Relaxed structures from a DFT study of these cases:
- (ethylcyclopentadienyl)(pyrrolyl)ruthenium adsorbed on a full inhibitor layer of acetylacetone (enol) (bound by Hacac → C5H7O2* + ½ H2; 2.5 per nm²) on bare Ru(0001)
- the reaction Ru(EtCp)(NC4H4) → Ru(EtCp)* + NC4H4* (Ru(EtCp)(NC4H4) = (ethylcyclopentadienyl)(pyrrolyl)ruthenium) at a full inhibitor layer of acetylacetone (enol) (bound by Hacac → C5H7O2* + ½ H2; 2.5 per nm²) on bare Ru(0001)
- the reaction Ru(EtCp)(NC4H4) → C11H12NRu* + H* (by C-H scission; Ru(EtCp)(NC4H4) = (ethylcyclopentadienyl)(pyrrolyl)ruthenium) at a full inhibitor layer of acetylacetone (enol) (bound by Hacac → C5H7O2* + ½ H2; 2.5 per nm²) on bare Ru(0001)
- the reaction [C5H6O2]H* + Ru(EtCp)(NC4H4) → [C5H6O2]Ru(NC4H4)* + EtCpH (Ru(EtCp)(NC4H4) = (ethylcyclopentadienyl)(pyrrolyl)ruthenium) at a full inhibitor layer of acetylacetone (enol) (bound by Hacac → C5H7O2* + ½ H2; 2.5 per nm²) on bare Ru(0001)
- (ethylcyclopentadienyl)(pyrrolyl)ruthenium adsorbed on a full inhibitor layer of acetylacetone (enol) (bound by Hacac → C5H7O2* + ½ H2; 2.5 per nm²), less one molecule per cell, on bare Ru(0001)
- the reaction Ru(EtCp)(NC4H4) → Ru(EtCp)* + NC4H4* (Ru(EtCp)(NC4H4) = (ethylcyclopentadienyl)(pyrrolyl)ruthenium) at a full inhibitor layer of acetylacetone (enol) (bound by Hacac → C5H7O2* + ½ H2; 2.5 per nm²), less one molecule per cell, on bare Ru(0001)

They can include metastable forms and reference structures, such as a clean host or a free molecule. Learned potentials proposed many of the starting structures, and made any amorphous part.

A slab (C31H41NO8Ru101), relaxed in r2SCAN+rVV10 with the first 50 atoms held:
182
Lattice="13.485 0 0 -6.7425 11.6784 0 0 0 30" pbc="T T F"
Ru 0 1.557 6
Ru 2.697 1.557 6
Ru 5.394 1.557 6
Ru 8.091 1.557 6
Ru 10.788 1.557 6
Ru -1.349 3.893 6
Ru 1.348 3.893 6
Ru 4.045 3.893 6
Ru 6.742 3.893 6
Ru 9.439 3.893 6
Ru -2.697 6.229 6
Ru 0 6.229 6
Ru 2.697 6.229 6
Ru 5.394 6.229 6
Ru 8.091 6.229 6
Ru -4.046 8.564 6
Ru -1.349 8.564 6
Ru 1.348 8.564 6
Ru 4.045 8.564 6
Ru 6.742 8.564 6
Ru -5.394 10.9 6
Ru -2.697 10.9 6
Ru 0 10.9 6
Ru 2.697 10.9 6
Ru 5.394 10.9 6
Ru 1.348 0.779 8.126
Ru 4.045 0.779 8.126
Ru 6.742 0.779 8.126
Ru 9.439 0.779 8.126
Ru 12.136 0.779 8.126
Ru 0 3.114 8.126
Ru 2.697 3.114 8.126
Ru 5.394 3.114 8.126
Ru 8.091 3.114 8.126
Ru 10.788 3.114 8.126
Ru -1.349 5.45 8.126
Ru 1.348 5.45 8.126
Ru 4.045 5.45 8.126
Ru 6.742 5.45 8.126
Ru 9.439 5.45 8.126
Ru -2.697 7.786 8.126
Ru 0 7.786 8.126
Ru 2.697 7.786 8.126
Ru 5.394 7.786 8.126
Ru 8.091 7.786 8.126
Ru -4.046 10.121 8.126
Ru -1.349 10.121 8.126
Ru 1.348 10.121 8.126
Ru 4.045 10.121 8.126
Ru 6.742 10.121 8.126
Ru 2.71 1.544 10.243
Ru 8.076 1.562 10.235
Ru 10.806 1.575 10.233
Ru -1.349 3.898 10.226
Ru -2.696 6.226 10.249
Ru 2.71 6.212 10.249
Ru 5.402 6.222 10.239
Ru -4.042 8.56 10.237
Ru 1.343 8.566 10.233
Ru -5.4 10.898 10.241
Ru -2.694 10.903 10.246
Ru 2.701 10.882 10.197
Ru 5.396 1.545 10.264
Ru -0.007 1.57 10.252
Ru 1.344 3.901 10.254
Ru 4.054 3.891 10.274
Ru 6.744 3.89 10.277
Ru 9.451 3.897 10.257
Ru 0.008 6.219 10.264
Ru 8.093 6.235 10.261
Ru -1.34 8.574 10.256
Ru 4.054 8.565 10.254
Ru 6.742 8.572 10.272
Ru -0.008 10.9 10.256
Ru 5.398 10.9 10.26
Ru 9.47 0.756 12.235
Ru 6.746 0.74 12.301
Ru 1.337 0.802 12.261
Ru 12.115 0.795 12.3
Ru 2.689 3.109 12.266
Ru 5.41 3.069 12.31
Ru 8.13 3.084 12.321
Ru -1.339 5.422 12.276
Ru 6.751 5.435 12.289
Ru 1.308 5.477 12.344
Ru 9.472 5.455 12.331
Ru -2.648 7.789 12.277
Ru -0.005 7.822 12.295
Ru 2.676 7.795 12.272
Ru 5.385 7.772 12.297
Ru -4.023 10.142 12.256
Ru -1.322 10.114 12.343
Ru 1.324 10.078 12.305
Ru 3.994 10.114 12.328
Ru 6.722 10.145 12.325
Ru 4.077 0.774 12.352
Ru 0.036 3.075 12.364
Ru 10.767 3.138 12.391
Ru 4.087 5.393 12.434
Ru 8.072 7.797 12.355
H 1.556 1.121 14.035
C 10.514 1.231 14.133
C 1.185 2.227 14.078
H 6.197 2.176 14.212
H 6.577 10.722 14.209
H 11.594 1.051 14.348
H 2.14 2.791 14.27
H 7.059 5.309 14.327
O 2.694 7.537 14.35
C 8.156 9.149 14.348
C 9.725 0.052 14.402
N 4.319 1.126 14.408
C 10.136 2.633 14.413
C 4.944 5.94 14.386
C 2.464 6.218 14.429
C -3.966 7.079 14.417
O -2.867 7.843 14.381
O -4.149 9.876 14.355
O 8.669 2.788 14.458
C 9.698 5.673 14.476
C 1.116 5.771 14.501
O 5.103 7.347 14.453
H 4.115 7.667 14.517
C 8.248 7.743 14.515
H -3.396 9.114 14.451
Ru 0.278 10.329 14.529
C 3.649 10.437 14.452
C 3.636 5.383 14.558
O 8.433 0.226 14.687
H 8.32 1.884 14.686
C 5.299 2.007 14.82
H -2.781 5.4 14.779
H 0.397 6.537 14.773
H 0.91 4.803 14.929
H 8.918 5.088 14.949
C 6.137 5.244 14.947
H 3.017 9.66 14.868
C 6.992 9.9 14.871
H 4.614 10.507 14.947
H 3.554 4.393 14.996
H 7.411 7.243 14.968
H 5.925 4.196 15.088
H 6.193 9.222 15.15
H 2.683 0.244 15.416
C 0.507 2.113 15.393
C 3.528 0.905 15.482
O -0.3 1.157 15.589
H -1.719 3.384 15.63
H -1.082 7.824 15.58
C 10.714 3.117 15.733
H 7.305 10.508 15.727
H 6.412 5.695 15.909
H 1.585 8.184 15.86
C -0.591 8.718 15.923
H 10.178 3.974 16.123
C 0.814 8.894 16.091
C 5.117 2.331 16.165
H -3.399 10.063 16.242
H 1.613 3.736 16.361
H 10.637 2.317 16.478
C 0.842 2.991 16.474
C -1.266 9.841 16.51
C 3.981 1.626 16.584
C 0.999 10.189 16.63
H 5.761 2.947 16.775
H 1.951 10.655 16.827
C -0.277 10.782 16.849
H -3.016 7.709 17.024
C -2.672 9.861 17.02
H -0.678 1.375 17.063
H 6.276 0.086 17.255
H 3.542 1.619 17.571
C 0.285 2.817 17.715
C -3.033 8.548 17.721
H -2.755 10.694 17.721
O -0.594 1.861 17.956
H -4.037 8.611 18.148
H -2.333 8.325 18.529
H 1.355 4.419 18.64
C 0.619 3.659 18.891
H -0.287 4.143 19.263
H 1 3.032 19.701

A slab (C20H28O8Ru100), relaxed in r2SCAN+rVV10 with the first 50 atoms held:
156
Lattice="13.485 0 0 -6.7425 11.6784 0 0 0 27.5" pbc="T T F"
Ru 0 1.557 6
Ru 2.697 1.557 6
Ru 5.394 1.557 6
Ru 8.091 1.557 6
Ru 10.788 1.557 6
Ru -1.349 3.893 6
Ru 1.348 3.893 6
Ru 4.045 3.893 6
Ru 6.742 3.893 6
Ru 9.439 3.893 6
Ru -2.697 6.229 6
Ru 0 6.229 6
Ru 2.697 6.229 6
Ru 5.394 6.229 6
Ru 8.091 6.229 6
Ru -4.046 8.564 6
Ru -1.349 8.564 6
Ru 1.348 8.564 6
Ru 4.045 8.564 6
Ru 6.742 8.564 6
Ru -5.394 10.9 6
Ru -2.697 10.9 6
Ru 0 10.9 6
Ru 2.697 10.9 6
Ru 5.394 10.9 6
Ru 1.348 0.779 8.126
Ru 4.045 0.779 8.126
Ru 6.742 0.779 8.126
Ru 9.439 0.779 8.126
Ru 12.136 0.779 8.126
Ru 0 3.114 8.126
Ru 2.697 3.114 8.126
Ru 5.394 3.114 8.126
Ru 8.091 3.114 8.126
Ru 10.788 3.114 8.126
Ru -1.349 5.45 8.126
Ru 1.348 5.45 8.126
Ru 4.045 5.45 8.126
Ru 6.742 5.45 8.126
Ru 9.439 5.45 8.126
Ru -2.697 7.786 8.126
Ru 0 7.786 8.126
Ru 2.697 7.786 8.126
Ru 5.394 7.786 8.126
Ru 8.091 7.786 8.126
Ru -4.046 10.121 8.126
Ru -1.349 10.121 8.126
Ru 1.348 10.121 8.126
Ru 4.045 10.121 8.126
Ru 6.742 10.121 8.126
Ru 2.685 1.555 10.238
Ru 5.396 1.562 10.238
Ru 1.351 3.889 10.244
Ru 2.704 6.23 10.24
Ru 5.405 6.229 10.236
Ru 8.09 6.237 10.249
Ru -2.701 10.885 10.249
Ru 0.01 10.908 10.238
Ru 2.708 10.904 10.223
Ru 10.784 1.547 10.256
Ru 0.002 1.552 10.25
Ru 8.099 1.553 10.263
Ru -1.341 3.893 10.258
Ru 4.038 3.902 10.261
Ru 6.751 3.902 10.266
Ru 9.438 3.895 10.261
Ru -2.706 6.224 10.251
Ru 0 6.22 10.259
Ru -4.051 8.552 10.26
Ru -1.343 8.559 10.253
Ru 1.358 8.566 10.258
Ru 4.042 8.559 10.253
Ru 6.744 8.559 10.258
Ru -5.396 10.898 10.256
Ru 5.378 10.904 10.251
Ru 1.316 0.773 12.33
Ru 4.039 0.788 12.275
Ru 6.697 0.784 12.283
Ru 12.143 0.769 12.281
Ru 2.729 3.034 12.326
Ru -0.012 3.113 12.282
Ru 8.085 3.121 12.331
Ru 10.845 3.1 12.28
Ru 5.411 3.159 12.27
Ru -1.312 5.427 12.287
Ru 1.369 5.435 12.336
Ru 6.705 5.442 12.297
Ru 9.47 5.419 12.345
Ru -2.646 7.765 12.306
Ru 0.006 7.758 12.269
Ru 2.707 7.814 12.323
Ru 5.387 7.767 12.277
Ru -4.031 10.105 12.3
Ru -1.346 10.121 12.264
Ru 1.3 10.099 12.32
Ru 4.067 10.119 12.28
Ru 6.675 10.12 12.287
Ru 4.026 5.45 12.364
Ru 8.04 7.817 12.446
Ru 9.486 0.807 12.468
H 4.04 0.906 14.149
C 3.571 1.967 14.172
H 1.646 5.431 14.216
C 2.802 5.359 14.2
O 6.725 0.654 14.384
O -2.791 7.68 14.417
C 8.171 8.941 14.442
C 0.702 10.059 14.433
C 0.986 11.459 14.436
O 1.464 0.919 14.455
C 9.36 1.698 14.469
O 8.277 2.616 14.511
C 9.766 5.484 14.515
C -3.872 6.899 14.47
O 2.805 7.712 14.453
O -4.161 9.742 14.47
H 6.696 10.555 14.454
C 9.074 0.301 14.565
H 7.465 2.016 14.58
H 11.018 3.107 14.625
C 8.319 7.533 14.586
H -3.403 9.056 14.556
H 4.298 2.586 14.706
H 3.059 4.461 14.747
H -0.341 9.821 14.665
H -2.727 5.171 14.829
C 3.308 6.561 14.807
C 2.32 1.802 14.88
H 8.95 4.913 14.949
H 1.41 9.391 14.912
H 7.499 6.96 15.007
C 7 9.656 15.027
H 3.087 11.326 14.99
H 6.139 8.999 15.104
H 11.338 1.486 15.232
C 10.569 2.251 15.151
H 0.317 1.046 15.535
H 3.492 8.692 15.531
C 4.257 6.521 15.879
H 7.274 10.042 16.018
C 2.022 2.522 16.076
H 10.298 2.6 16.155
H 4.69 5.568 16.15
O 4.064 8.831 16.341
O -0.051 1.445 16.383
H 2.749 3.219 16.469
C 4.572 7.628 16.614
C 0.86 2.328 16.771
H 6.306 8.317 17.626
H -0.422 3.626 17.84
C 5.483 7.615 17.786
C 0.499 3.062 18.009
H 5.887 6.62 17.962
H 1.287 3.749 18.309
H 4.947 7.95 18.677
H 0.298 2.357 18.818

A slab (C31H41NO8Ru101), relaxed in r2SCAN+rVV10 with the first 50 atoms held:
182
Lattice="13.485 0 0 -6.7425 11.6784 0 0 0 30" pbc="T T F"
Ru 0 1.557 6
Ru 2.697 1.557 6
Ru 5.394 1.557 6
Ru 8.091 1.557 6
Ru 10.788 1.557 6
Ru -1.349 3.893 6
Ru 1.348 3.893 6
Ru 4.045 3.893 6
Ru 6.742 3.893 6
Ru 9.439 3.893 6
Ru -2.697 6.229 6
Ru 0 6.229 6
Ru 2.697 6.229 6
Ru 5.394 6.229 6
Ru 8.091 6.229 6
Ru -4.046 8.564 6
Ru -1.349 8.564 6
Ru 1.348 8.564 6
Ru 4.045 8.564 6
Ru 6.742 8.564 6
Ru -5.394 10.9 6
Ru -2.697 10.9 6
Ru 0 10.9 6
Ru 2.697 10.9 6
Ru 5.394 10.9 6
Ru 1.348 0.779 8.126
Ru 4.045 0.779 8.126
Ru 6.742 0.779 8.126
Ru 9.439 0.779 8.126
Ru 12.136 0.779 8.126
Ru 0 3.114 8.126
Ru 2.697 3.114 8.126
Ru 5.394 3.114 8.126
Ru 8.091 3.114 8.126
Ru 10.788 3.114 8.126
Ru -1.349 5.45 8.126
Ru 1.348 5.45 8.126
Ru 4.045 5.45 8.126
Ru 6.742 5.45 8.126
Ru 9.439 5.45 8.126
Ru -2.697 7.786 8.126
Ru 0 7.786 8.126
Ru 2.697 7.786 8.126
Ru 5.394 7.786 8.126
Ru 8.091 7.786 8.126
Ru -4.046 10.121 8.126
Ru -1.349 10.121 8.126
Ru 1.348 10.121 8.126
Ru 4.045 10.121 8.126
Ru 6.742 10.121 8.126
Ru 0.005 1.545 10.232
Ru 2.687 1.55 10.239
Ru 5.397 1.559 10.247
Ru 10.781 1.564 10.246
Ru -1.337 3.895 10.242
Ru 1.348 3.905 10.234
Ru 4.051 3.904 10.238
Ru 9.454 3.891 10.249
Ru -2.683 6.214 10.25
Ru 2.703 6.237 10.247
Ru 8.102 6.226 10.217
Ru 6.745 8.572 10.228
Ru 2.696 10.91 10.228
Ru 5.378 10.905 10.222
Ru 8.094 1.551 10.251
Ru 6.744 3.89 10.255
Ru -0.005 6.211 10.261
Ru 5.394 6.236 10.254
Ru -4.04 8.568 10.282
Ru -1.363 8.561 10.262
Ru 1.361 8.576 10.275
Ru 4.034 8.572 10.257
Ru -5.397 10.91 10.257
Ru -2.691 10.878 10.269
Ru 0.001 10.901 10.251
Ru 1.315 0.845 12.324
Ru 4.041 0.794 12.276
Ru 6.714 0.794 12.294
Ru 12.139 0.767 12.256
Ru 0.004 3.118 12.279
Ru 2.762 3.093 12.289
Ru 5.402 3.143 12.267
Ru 8.111 3.115 12.302
Ru 10.822 3.139 12.276
Ru 1.369 5.412 12.283
Ru 6.736 5.438 12.301
Ru 9.447 5.442 12.296
Ru 4.056 5.474 12.318
Ru -0.014 7.79 12.286
Ru 2.73 7.791 12.349
Ru 5.397 7.837 12.285
Ru 8.098 7.765 12.344
Ru -1.395 10.085 12.327
Ru 1.315 10.117 12.325
Ru 4.06 10.138 12.275
Ru 6.716 10.153 12.321
Ru 9.503 0.831 12.436
Ru -2.676 7.783 12.363
Ru -4.057 10.139 12.362
Ru -1.368 5.475 12.506
H 0.046 4.607 13.374
C 8.005 6.295 13.988
C 3.67 2.033 14.117
H 0.625 7.451 14.106
H 3.891 0.898 14.165
H 7.008 5.794 14.235
C 7.03 8.583 14.206
H 8.824 5.644 14.346
O 6.882 0.799 14.387
O 1.362 1.516 14.4
C 9.524 1.818 14.408
H 2.792 5.111 14.417
C -1.329 6.26 14.439
H 6.009 8.208 14.422
C 7.213 10.035 14.364
C 0.889 10.215 14.444
O -4.889 10.41 14.406
C 1.149 11.61 14.432
O 8.45 2.744 14.505
C 3.813 5.531 14.462
C 8.123 7.665 14.501
O 2.99 7.751 14.532
C 9.232 0.435 14.552
H 7.637 2.144 14.606
H 4.496 2.526 14.641
H 11.224 3.21 14.564
C -0.329 7.293 14.667
H -0.135 9.957 14.691
C 2.396 2.208 14.784
Ru -2.307 8.239 14.904
H 1.629 9.588 14.92
H 11.538 1.514 14.954
C 10.792 2.306 15.023
H 4.475 4.853 14.999
H -4.415 9.824 15.049
H 3.24 11.456 14.976
C 3.742 6.832 15.058
H 13.22 0.138 15.292
H 0.188 2.253 15.341
O -4.384 8.058 15.266
H 10 4.633 15.389
H 5.388 10.419 15.418
C 6.429 10.74 15.433
H -1.409 11.431 15.39
H 3.169 8.91 15.611
C -2.073 6.208 15.688
C 2.281 3.093 15.898
C -0.462 7.863 15.967
H 10.625 2.535 16.079
O -0.056 2.885 16.07
N -2.69 9.883 16.124
C 10.284 5.345 16.16
C -2.095 11.118 16.157
H 3.179 3.555 16.279
H 9.416 5.983 16.348
C 4.457 7.125 16.263
H 0.154 8.63 16.411
H 6.865 10.515 16.416
C 1.092 3.423 16.473
O 3.534 9.275 16.474
C -1.528 7.171 16.603
H 5.092 6.357 16.683
C 4.323 8.311 16.933
H 0.345 5.264 17.194
C -3.493 9.796 17.243
C 4.205 0.146 17.259
H -1.956 3.998 17.338
H -4.062 8.902 17.439
H 4.487 1.156 17.52
C 10.633 4.608 17.455
C 0.945 4.424 17.557
H -1.897 7.366 17.599
H 9.807 3.956 17.75
H 1.915 4.794 17.882
C -3.432 10.976 17.956
H 5.594 9.542 18.093
C 4.998 8.635 18.212
H -2.679 5.309 18.273
H 0.412 3.992 18.407
H 5.641 7.822 18.54
H -3.962 11.192 18.872
H 4.251 8.843 18.981

A slab (C31H41NO8Ru101), relaxed in r2SCAN+rVV10 with the first 50 atoms held:
182
Lattice="13.485 0 0 -6.7425 11.6784 0 0 0 30" pbc="T T F"
Ru 0 1.557 6
Ru 2.697 1.557 6
Ru 5.394 1.557 6
Ru 8.091 1.557 6
Ru 10.788 1.557 6
Ru -1.349 3.893 6
Ru 1.348 3.893 6
Ru 4.045 3.893 6
Ru 6.742 3.893 6
Ru 9.439 3.893 6
Ru -2.697 6.229 6
Ru 0 6.229 6
Ru 2.697 6.229 6
Ru 5.394 6.229 6
Ru 8.091 6.229 6
Ru -4.046 8.564 6
Ru -1.349 8.564 6
Ru 1.348 8.564 6
Ru 4.045 8.564 6
Ru 6.742 8.564 6
Ru -5.394 10.9 6
Ru -2.697 10.9 6
Ru 0 10.9 6
Ru 2.697 10.9 6
Ru 5.394 10.9 6
Ru 1.348 0.779 8.126
Ru 4.045 0.779 8.126
Ru 6.742 0.779 8.126
Ru 9.439 0.779 8.126
Ru 12.136 0.779 8.126
Ru 0 3.114 8.126
Ru 2.697 3.114 8.126
Ru 5.394 3.114 8.126
Ru 8.091 3.114 8.126
Ru 10.788 3.114 8.126
Ru -1.349 5.45 8.126
Ru 1.348 5.45 8.126
Ru 4.045 5.45 8.126
Ru 6.742 5.45 8.126
Ru 9.439 5.45 8.126
Ru -2.697 7.786 8.126
Ru 0 7.786 8.126
Ru 2.697 7.786 8.126
Ru 5.394 7.786 8.126
Ru 8.091 7.786 8.126
Ru -4.046 10.121 8.126
Ru -1.349 10.121 8.126
Ru 1.348 10.121 8.126
Ru 4.045 10.121 8.126
Ru 6.742 10.121 8.126
Ru 2.703 1.544 10.237
Ru 0.008 1.551 10.225
Ru 10.782 1.568 10.248
Ru -1.343 3.898 10.236
Ru 1.332 3.907 10.236
Ru 2.709 6.234 10.245
Ru 5.399 6.229 10.241
Ru 8.092 6.227 10.225
Ru 4.04 8.573 10.246
Ru 6.738 8.569 10.224
Ru -5.399 10.898 10.241
Ru -0.001 10.901 10.248
Ru 2.697 10.917 10.225
Ru 5.382 10.907 10.226
Ru 5.385 1.554 10.264
Ru 8.091 1.56 10.253
Ru 4.055 3.904 10.254
Ru 6.735 3.896 10.284
Ru 9.442 3.895 10.253
Ru -2.69 6.214 10.252
Ru -0.01 6.214 10.276
Ru -4.042 8.571 10.279
Ru -1.364 8.564 10.258
Ru 1.357 8.575 10.264
Ru -2.688 10.889 10.258
Ru 1.327 0.789 12.255
Ru 4.058 0.812 12.333
Ru 6.733 0.777 12.302
Ru 12.168 0.792 12.255
Ru -0.027 3.101 12.266
Ru 2.655 3.085 12.252
Ru 5.381 3.104 12.314
Ru 8.105 3.126 12.313
Ru 10.813 3.145 12.283
Ru 1.403 5.44 12.326
Ru 4.027 5.458 12.341
Ru 6.723 5.462 12.319
Ru 9.43 5.457 12.301
Ru -0.024 7.814 12.282
Ru 2.729 7.825 12.318
Ru 5.381 7.821 12.271
Ru 8.086 7.78 12.345
Ru -1.394 10.094 12.326
Ru 1.341 10.118 12.31
Ru 4.069 10.132 12.265
Ru -4.043 10.161 12.338
Ru 6.71 10.15 12.342
Ru 9.518 0.834 12.42
Ru -2.673 7.791 12.355
Ru -1.389 5.485 12.494
H -0.005 4.619 13.325
C 7.993 6.419 14.051
H 0.634 7.497 14.076
C 4.322 1.668 14.323
O 2.223 2.738 14.3
H 4.877 2.665 14.269
H 1.883 5.423 14.264
C 3.019 5.42 14.268
H 6.996 5.95 14.302
C 7.054 8.748 14.26
O 6.994 0.728 14.393
C 9.59 1.854 14.4
H 8.808 5.771 14.406
C -1.339 6.31 14.41
C 7.267 10.191 14.374
O -4.831 10.575 14.377
C 1.295 11.58 14.428
C 9.354 0.459 14.543
O 8.484 2.735 14.52
O 2.952 7.77 14.483
C 8.149 7.81 14.501
H 6.044 8.394 14.502
C 1.09 10.178 14.451
H 7.694 2.103 14.619
H 11.233 3.319 14.552
C -0.317 7.327 14.636
H 0.078 9.884 14.697
H 3.332 4.536 14.809
H 4.944 1.01 14.92
C 3.039 1.957 14.936
C 3.483 6.64 14.855
Ru -2.264 8.297 14.916
H 1.867 9.58 14.907
H 3.397 11.507 14.946
H 11.636 1.647 14.951
C 10.846 2.394 15.011
H -4.339 10.01 15.025
H -0.118 0.384 15.162
O -4.339 8.217 15.241
H 0.977 2.908 15.343
H 9.977 4.701 15.408
H 5.453 10.739 15.373
C 6.509 11 15.382
H 3.616 8.757 15.555
C -2.063 6.26 15.674
C 4.475 6.634 15.886
C -0.41 7.871 15.947
H -0.821 11.103 15.976
H 10.653 2.619 16.063
C 2.646 1.468 16.208
O 0.597 2.676 16.234
C 10.303 5.402 16.174
H 4.937 5.693 16.15
O 4.233 8.935 16.326
N -2.556 9.895 16.275
H 9.447 6.041 16.412
H 0.232 8.613 16.393
H 6.903 10.813 16.392
C -1.48 7.195 16.589
C 4.814 7.762 16.577
H 3.31 0.802 16.74
C -1.581 10.781 16.665
C 1.472 1.852 16.806
H -1.839 4.093 17.293
H 6.689 8.432 17.283
H -4.195 9.017 17.331
C 10.719 4.651 17.443
C -3.374 9.714 17.375
H -1.83 7.389 17.592
C 5.853 7.817 17.633
H 9.935 3.954 17.747
H 6.226 6.824 17.875
C -1.778 11.173 17.974
H 0.058 0.973 18.112
C 1.062 1.403 18.158
H -2.603 5.343 18.27
C -2.932 10.485 18.43
H 5.565 0.206 18.522
H 1.762 0.668 18.549
H 5.457 8.293 18.532
H 1.008 2.262 18.832
H -3.38 10.536 19.412

A slab (C20H28O8Ru100), relaxed in r2SCAN+rVV10 with the first 50 atoms held:
156
Lattice="13.485 0 0 -6.7425 11.6784 0 0 0 27.5" pbc="T T F"
Ru 0 1.557 6
Ru 2.697 1.557 6
Ru 5.394 1.557 6
Ru 8.091 1.557 6
Ru 10.788 1.557 6
Ru -1.349 3.893 6
Ru 1.348 3.893 6
Ru 4.045 3.893 6
Ru 6.742 3.893 6
Ru 9.439 3.893 6
Ru -2.697 6.229 6
Ru 0 6.229 6
Ru 2.697 6.229 6
Ru 5.394 6.229 6
Ru 8.091 6.229 6
Ru -4.046 8.564 6
Ru -1.349 8.564 6
Ru 1.348 8.564 6
Ru 4.045 8.564 6
Ru 6.742 8.564 6
Ru -5.394 10.9 6
Ru -2.697 10.9 6
Ru 0 10.9 6
Ru 2.697 10.9 6
Ru 5.394 10.9 6
Ru 1.348 0.779 8.126
Ru 4.045 0.779 8.126
Ru 6.742 0.779 8.126
Ru 9.439 0.779 8.126
Ru 12.136 0.779 8.126
Ru 0 3.114 8.126
Ru 2.697 3.114 8.126
Ru 5.394 3.114 8.126
Ru 8.091 3.114 8.126
Ru 10.788 3.114 8.126
Ru -1.349 5.45 8.126
Ru 1.348 5.45 8.126
Ru 4.045 5.45 8.126
Ru 6.742 5.45 8.126
Ru 9.439 5.45 8.126
Ru -2.697 7.786 8.126
Ru 0 7.786 8.126
Ru 2.697 7.786 8.126
Ru 5.394 7.786 8.126
Ru 8.091 7.786 8.126
Ru -4.046 10.121 8.126
Ru -1.349 10.121 8.126
Ru 1.348 10.121 8.126
Ru 4.045 10.121 8.126
Ru 6.742 10.121 8.126
Ru 2.699 1.547 10.233
Ru 10.785 1.549 10.249
Ru 0.004 1.554 10.24
Ru 1.341 3.902 10.242
Ru -2.709 6.225 10.249
Ru 2.709 6.23 10.245
Ru 5.407 6.225 10.235
Ru -1.344 8.561 10.25
Ru -2.703 10.893 10.249
Ru 0.007 10.905 10.241
Ru 2.707 10.903 10.219
Ru 5.384 1.55 10.256
Ru 8.096 1.554 10.261
Ru -1.347 3.895 10.256
Ru 4.046 3.901 10.268
Ru 6.743 3.899 10.291
Ru 9.43 3.897 10.261
Ru -0.002 6.226 10.262
Ru 8.083 6.234 10.252
Ru -4.054 8.557 10.261
Ru 1.357 8.564 10.256
Ru 4.044 8.563 10.251
Ru 6.745 8.56 10.253
Ru -5.392 10.898 10.253
Ru 5.378 10.907 10.251
Ru 1.324 0.765 12.27
Ru 4.036 0.804 12.335
Ru 6.724 0.763 12.29
Ru 12.179 0.773 12.282
Ru -0.03 3.119 12.268
Ru 2.634 3.082 12.268
Ru 5.378 3.101 12.317
Ru 8.092 3.119 12.335
Ru 10.829 3.102 12.279
Ru -1.319 5.433 12.284
Ru 9.472 5.42 12.347
Ru 1.365 5.461 12.335
Ru 6.7 5.451 12.308
Ru -2.647 7.769 12.3
Ru 0 7.775 12.273
Ru 2.714 7.816 12.321
Ru 5.393 7.771 12.274
Ru -4.04 10.131 12.315
Ru -1.35 10.123 12.263
Ru 1.313 10.092 12.32
Ru 4.079 10.121 12.279
Ru 6.685 10.134 12.284
Ru 9.508 0.801 12.449
Ru 4.029 5.455 12.363
Ru 8.037 7.824 12.448
C 2.882 5.417 14.23
H 1.729 5.471 14.23
C 4.317 1.66 14.329
O 2.176 2.657 14.333
H 4.78 2.692 14.294
O 6.878 0.606 14.38
O -2.778 7.672 14.41
C 8.172 8.914 14.449
C 1.145 11.42 14.438
C 9.468 1.695 14.453
O 8.369 2.592 14.527
C 9.795 5.47 14.515
C -3.854 6.883 14.465
O 2.894 7.77 14.453
O -4.16 9.72 14.485
C 0.855 10.027 14.465
C 9.219 0.289 14.554
H 7.572 1.969 14.594
H 11.112 3.134 14.574
C 8.331 7.505 14.578
H -3.397 9.035 14.555
H 6.799 10.584 14.641
H -0.181 9.795 14.721
C 2.978 1.764 14.841
H 3.141 4.52 14.778
H -2.693 5.166 14.823
C 3.37 6.622 14.839
H 4.965 1.003 14.895
H 1.575 9.359 14.918
H 8.987 4.892 14.953
H 7.517 6.923 14.998
H 3.257 11.332 14.961
C 10.687 2.268 15.106
H 6.125 8.994 15.068
C 7.021 9.607 15.101
H 11.477 1.521 15.168
H 0.822 2.476 15.263
H 3.546 8.76 15.562
C 2.509 0.964 15.926
C 4.291 6.585 15.936
O 0.397 2.034 16.047
H 10.431 2.619 16.113
H 7.287 9.814 16.145
H 4.7 5.628 16.231
H 3.172 0.218 16.339
O 4.088 8.897 16.391
C 1.278 1.143 16.493
C 4.586 7.691 16.678
H 6.568 11.631 17.483
C 0.8 0.402 17.688
H 6.304 8.357 17.73
C 5.46 7.678 17.878
H -5.236 11.308 17.985
H 5.836 6.679 18.084
H 0.661 1.099 18.519
H 4.905 8.043 18.746
